Relaxed surfaces of Zr3Y4O12 (P-1)

Miller indices refer to the conventional cell with roughly a = 6.4 Å, b = 6.4 Å, c = 6.4 Å, alpha = 99.3°, beta = 99.3°, gamma = 99.3°. A slab's termination, or an adsorbate's site, needn't be the most stable one. Unless it was free, the lattice is the bulk crystal's, which may come from another functional.

A (111) slab with H2O added as an adsorbate (2 H, 37 O, 12 Y and 9 Zr atoms), relaxed in r2SCAN with the first 19 atoms held:
60
Lattice="9.692 0 0 -4.7025 8.5404 0 0 0 23.9212" pbc="T T F"
O 1.378 4.058 6.753
O -1.816 4.846 6.814
O 0.913 7.313 6.93
O 1.909 0.048 7.045
O 8.38 1.403 7.016
O 4.044 6.649 7.175
Y 0.859 1.961 7.529
Y -3.294 6.484 7.529
Zr 2.729 8.165 7.504
Zr 0.068 5.399 7.573
Y 3.988 0.29 7.862
Zr 7.222 3.06 7.941
Y 3.285 4.559 7.876
O 6.03 1.228 8.114
O 5.594 4.361 8.136
O 2.967 2.353 8.293
O -0.584 3.576 8.688
O -1.15 6.778 8.654
O 1.617 5.581 9.029
O 3.201 8.16 9.47
O -3.644 6.779 9.702
O 0.831 1.412 9.779
O 6.861 2.883 10.011
O 4 0.689 10.136
O 3.585 4.125 10.175
Zr 2.668 2.245 10.418
Y 6.288 0.797 10.561
Y 5.667 4.747 10.588
Zr 4.935 8.218 10.679
Y -1.379 7.14 10.821
Y -0.79 3.164 10.915
Zr 2.197 5.628 11.013
O 1.297 3.74 11.311
O -1.926 5.078 11.349
O 0.94 7.254 11.275
O 4.085 6.432 11.615
O 8.503 1.073 11.697
O -3.02 8.351 11.856
O 3.172 2.232 12.468
O 6.015 1.151 12.757
O 5.649 4.273 12.927
O 1.914 5.567 13.127
O -1.131 6.82 13.181
O -0.821 3.505 13.269
Zr -2.176 5.073 13.519
Y 1.537 3.401 13.572
Y 0.934 7.632 13.557
Zr -2.554 8.43 13.826
Y 8.205 1.352 13.897
Zr 4.734 2.419 13.891
Y 4.07 5.924 13.879
O 0.813 1.334 14.25
O -3.521 6.713 14.293
O 3.012 7.816 14.336
O 3.978 0.581 14.546
O 3.494 3.842 14.655
O 6.528 2.413 15.072
O -1.83 4.72 15.535
H 6.886 3.188 15.552
H -2.198 5.353 16.157

A (111) slab with H2O added as an adsorbate (2 H, 37 O, 12 Y and 9 Zr atoms), relaxed in r2SCAN with the first 19 atoms held:
60
Lattice="9.692 0 0 -4.7025 8.5404 0 0 0 23.9212" pbc="T T F"
O 1.378 4.058 6.753
O -1.816 4.846 6.814
O 0.913 7.313 6.93
O 1.909 0.048 7.045
O 8.38 1.403 7.016
O 4.044 6.649 7.175
Y 0.859 1.961 7.529
Y -3.294 6.484 7.529
Zr 2.729 8.165 7.504
Zr 0.068 5.399 7.573
Y 3.988 0.29 7.862
Zr 7.222 3.06 7.941
Y 3.285 4.559 7.876
O 6.03 1.228 8.114
O 5.594 4.361 8.136
O 2.967 2.353 8.293
O -0.584 3.576 8.688
O -1.15 6.778 8.654
O 1.617 5.581 9.029
O 3.208 8.181 9.478
O -3.63 6.801 9.705
O 0.85 1.417 9.807
O 6.874 2.874 10.006
O 3.991 0.666 10.139
O 3.583 4.168 10.129
Zr 2.702 2.274 10.405
Y 5.653 4.753 10.517
Y 6.283 0.785 10.584
Zr 4.946 8.224 10.706
Y -0.745 3.153 10.895
Y -1.379 7.115 10.859
Zr 2.201 5.645 11.015
O 1.323 3.745 11.295
O 0.906 7.233 11.283
O -1.971 5.024 11.415
O 4.057 6.497 11.613
O 8.524 1.107 11.711
O -3.022 8.271 11.944
O 3.295 2.334 12.387
O 5.495 4.325 12.732
O 6.056 1.09 12.799
O 1.956 5.558 13.129
O -0.688 3.547 13.284
O -1.141 6.694 13.279
Zr -2.312 4.846 13.479
Y 1.622 3.358 13.553
Y 0.884 7.578 13.613
Zr 4.834 2.495 13.845
Y 8.203 1.427 13.883
Y 4.069 5.921 13.879
Zr -2.543 8.287 13.915
O 0.858 1.271 14.245
O -3.467 6.496 14.412
O 3.071 7.858 14.441
O 3.958 0.612 14.504
O 6.721 3.054 14.605
O 3.539 3.844 14.669
H 2.073 7.382 15.793
O 1.168 7.02 16.003
H 0.771 7.61 16.651

A (111) slab with H2O added as an adsorbate (2 H, 37 O, 12 Y and 9 Zr atoms), relaxed in r2SCAN with the first 19 atoms held:
60
Lattice="9.692 0 0 -4.7025 8.5404 0 0 0 23.9212" pbc="T T F"
O 1.378 4.058 6.753
O -1.816 4.846 6.814
O 0.913 7.313 6.93
O 1.909 0.048 7.045
O 8.38 1.403 7.016
O 4.044 6.649 7.175
Y 0.859 1.961 7.529
Y -3.294 6.484 7.529
Zr 2.729 8.165 7.504
Zr 0.068 5.399 7.573
Y 3.988 0.29 7.862
Zr 7.222 3.06 7.941
Y 3.285 4.559 7.876
O 6.03 1.228 8.114
O 5.594 4.361 8.136
O 2.967 2.353 8.293
O -0.584 3.576 8.688
O -1.15 6.778 8.654
O 1.617 5.581 9.029
O 3.213 8.181 9.472
O -3.628 6.797 9.703
O 0.85 1.411 9.809
O 6.87 2.874 10.004
O 3.991 0.665 10.146
O 3.58 4.159 10.134
Zr 2.697 2.269 10.417
Y 5.65 4.752 10.519
Y 6.285 0.786 10.569
Zr 4.946 8.219 10.703
Y -0.753 3.142 10.894
Y -1.378 7.106 10.856
Zr 2.201 5.624 11.016
O 1.31 3.741 11.285
O 0.912 7.233 11.292
O -1.98 5.024 11.414
O 4.058 6.489 11.607
O 8.518 1.091 11.707
O -3.01 8.266 11.939
O 3.273 2.349 12.416
O 5.482 4.319 12.732
O 6.044 1.11 12.777
O 1.954 5.54 13.126
O -0.714 3.518 13.251
O -1.131 6.669 13.302
Zr -2.323 4.834 13.477
Y 1.553 3.359 13.581
Y 0.912 7.588 13.571
Zr 4.832 2.493 13.841
Y 8.184 1.406 13.882
Y 4.056 5.952 13.879
Zr -2.532 8.278 13.91
O 0.839 1.232 14.25
O -3.476 6.498 14.402
O 2.994 7.846 14.378
O 3.98 0.591 14.5
O 6.721 3.05 14.603
O 3.588 3.865 14.743
H 2.35 4.003 15.839
O 1.349 4.057 15.933
H 1.085 3.418 16.601

A (111) slab with H2O added as an adsorbate (2 H, 37 O, 12 Y and 9 Zr atoms), relaxed in r2SCAN with the first 19 atoms held:
60
Lattice="9.692 0 0 -4.7025 8.5404 0 0 0 23.9212" pbc="T T F"
O 1.378 4.058 6.753
O -1.816 4.846 6.814
O 0.913 7.313 6.93
O 1.909 0.048 7.045
O 8.38 1.403 7.016
O 4.044 6.649 7.175
Y 0.859 1.961 7.529
Y -3.294 6.484 7.529
Zr 2.729 8.165 7.504
Zr 0.068 5.399 7.573
Y 3.988 0.29 7.862
Zr 7.222 3.06 7.941
Y 3.285 4.559 7.876
O 6.03 1.228 8.114
O 5.594 4.361 8.136
O 2.967 2.353 8.293
O -0.584 3.576 8.688
O -1.15 6.778 8.654
O 1.617 5.581 9.029
O 3.2 8.16 9.47
O -3.644 6.779 9.703
O 0.831 1.413 9.779
O 6.861 2.883 10.011
O 3.999 0.69 10.137
O 3.585 4.124 10.176
Zr 2.667 2.246 10.417
Y 6.287 0.797 10.56
Y 5.668 4.747 10.589
Zr 4.934 8.218 10.678
Y -1.381 7.14 10.821
Y -0.791 3.164 10.914
Zr 2.197 5.628 11.013
O 1.297 3.741 11.313
O 0.939 7.254 11.276
O -1.925 5.078 11.351
O 4.083 6.432 11.616
O 8.502 1.071 11.696
O -3.023 8.352 11.856
O 3.169 2.23 12.471
O 6.014 1.151 12.761
O 5.649 4.275 12.93
O 1.912 5.569 13.129
O -1.133 6.822 13.179
O -0.823 3.5 13.266
Zr -2.173 5.072 13.522
Y 1.532 3.403 13.573
Y 0.932 7.631 13.556
Zr -2.555 8.43 13.825
Y 8.207 1.349 13.895
Zr 4.727 2.418 13.886
Y 4.069 5.926 13.879
O 0.812 1.334 14.252
O -3.521 6.714 14.296
O 3.009 7.816 14.341
O 3.976 0.58 14.547
O 3.491 3.842 14.656
O 6.532 2.419 15.071
O -1.775 4.75 15.53
H 6.873 3.177 15.583
H -2.113 5.401 16.15

A (111) slab (36 O, 12 Y and 9 Zr atoms), relaxed in r2SCAN with the first 19 atoms held:
57
Lattice="9.692 0 0 -4.7025 8.5404 0 0 0 23.9212" pbc="T T F"
O 1.378 4.058 6.753
O -1.816 4.846 6.814
O 0.913 7.313 6.93
O 1.909 0.048 7.045
O 8.38 1.403 7.016
O 4.044 6.649 7.175
Y 0.859 1.961 7.529
Y -3.294 6.484 7.529
Zr 2.729 8.165 7.504
Zr 0.068 5.399 7.573
Y 3.988 0.29 7.862
Zr 7.222 3.06 7.941
Y 3.285 4.559 7.876
O 6.03 1.228 8.114
O 5.594 4.361 8.136
O 2.967 2.353 8.293
O -0.584 3.576 8.688
O -1.15 6.778 8.654
O 1.617 5.581 9.029
O 3.211 8.183 9.475
O -3.631 6.797 9.708
O 0.85 1.407 9.808
O 6.872 2.877 10.004
O 3.988 0.66 10.137
O 3.578 4.163 10.132
Zr 2.699 2.267 10.406
Y 5.648 4.751 10.521
Y 6.281 0.791 10.567
Zr 4.942 8.22 10.71
Y -0.753 3.148 10.9
Y -1.386 7.108 10.855
Zr 2.197 5.633 11.016
O 1.317 3.736 11.289
O 0.906 7.239 11.285
O -1.977 5.022 11.418
O 4.045 6.491 11.614
O 8.526 1.102 11.715
O -3.018 8.257 11.948
O 3.28 2.32 12.391
O 5.479 4.324 12.734
O 6.046 1.121 12.768
O 1.928 5.546 13.128
O -0.7 3.539 13.287
O -1.136 6.67 13.309
Y 1.61 3.34 13.545
Zr -2.327 4.839 13.481
Y 0.907 7.608 13.56
Zr 4.826 2.5 13.849
Y 8.189 1.415 13.893
Y 4.036 5.938 13.892
Zr -2.537 8.274 13.918
O 0.851 1.251 14.248
O -3.486 6.497 14.407
O 2.986 7.851 14.377
O 3.982 0.587 14.491
O 6.711 3.053 14.608
O 3.516 3.84 14.669
